Relaxed surfaces of YTa2N4 (Cmcm)

Miller indices refer to the conventional cell with roughly a = 3.1 Å, b = 10.2 Å, c = 10.3 Å. A slab's termination, or an adsorbate's site, needn't be the most stable one. Unless it was free, the lattice is the bulk crystal's, which may come from another functional.

A (001) slab with H added as an adsorbate (HN24Ta12Y6), relaxed in r2SCAN with the first 21 atoms held:
43
Lattice="4.6727 5.0819 0 -4.6727 5.0819 0 0 0 24.1976" pbc="T T F"
N -1.558 2.416 6.459
N 1.558 2.416 6.459
N 0 7.498 6.459
Ta -3.115 3.597 7.034
Ta 0 3.597 7.034
Ta 3.115 3.597 7.034
N -1.558 5.003 7.563
N 1.558 5.003 7.563
N 0 10.085 7.563
Ta -3.115 6.306 8.171
Ta 0 6.306 8.171
Ta 3.115 6.306 8.171
N 0 2.725 8.71
N -1.558 7.807 8.71
N 1.558 7.807 8.71
Y -1.558 3.897 10.136
Y 1.558 3.897 10.136
N -3.115 5.655 10.136
N 0 5.655 10.136
N 3.115 5.655 10.136
Y 0 8.979 10.136
N 0.017 2.714 11.535
N -1.557 7.756 11.542
N 1.542 7.796 11.534
Ta -3.155 6.431 11.981
Ta 0.042 6.431 11.981
Ta 3.116 6.4 12.001
N -4.641 5.091 12.682
N 1.527 5.091 12.682
N -1.557 5.125 12.765
Ta 3.115 3.84 13.457
Ta -3.148 3.789 13.554
Ta 0.033 3.789 13.555
N -1.557 2.393 13.886
N 1.52 2.37 13.92
N 0.039 7.452 13.92
Y -1.557 6.154 15.022
N -3.136 4.639 15.238
N 0.023 4.639 15.239
N 3.116 4.565 15.176
Y -0.064 1.091 15.273
Y 1.623 6.174 15.272
H -1.557 1.704 16.766

A (001) slab with H added as an adsorbate (HN24Ta12Y6), relaxed in r2SCAN with the first 21 atoms held:
43
Lattice="4.6727 5.0819 0 -4.6727 5.0819 0 0 0 24.1976" pbc="T T F"
N -3.115 4.58 6.47
N 0 4.58 6.47
N 3.115 4.58 6.47
Y 0 1.022 6.637
Y -1.558 6.104 6.637
Y 1.558 6.104 6.637
N -1.558 2.334 7.784
N 1.558 2.334 7.784
N 0 7.416 7.784
Ta -3.115 3.776 8.212
Ta 0 3.776 8.212
Ta 3.115 3.776 8.212
N 0 0 8.981
N -1.558 5.082 8.981
N 1.558 5.082 8.981
Ta -3.115 6.392 9.683
Ta 0 6.392 9.683
Ta 3.115 6.392 9.683
N 0 2.725 10.136
N -1.558 7.807 10.136
N 1.558 7.807 10.136
Y -1.549 3.864 11.52
Y 1.557 3.922 11.536
Y -0.009 8.946 11.521
N -3.115 5.647 11.587
N -0.015 5.668 11.562
N 3.13 5.668 11.562
N 1.557 7.774 12.936
N 0.024 2.69 12.975
N -1.582 7.772 12.975
Ta -3.116 6.248 13.424
Ta 0.005 6.285 13.515
Ta 3.109 6.285 13.515
N 1.557 4.972 14.051
N -1.573 5.025 14.165
N 0.014 10.107 14.164
Ta -3.116 3.563 14.631
Ta -0.045 3.642 14.627
Ta 3.159 3.642 14.627
N -1.563 2.418 15.23
N 0.004 7.5 15.23
N 1.557 2.563 15.447
H 1.557 1.9 16.216
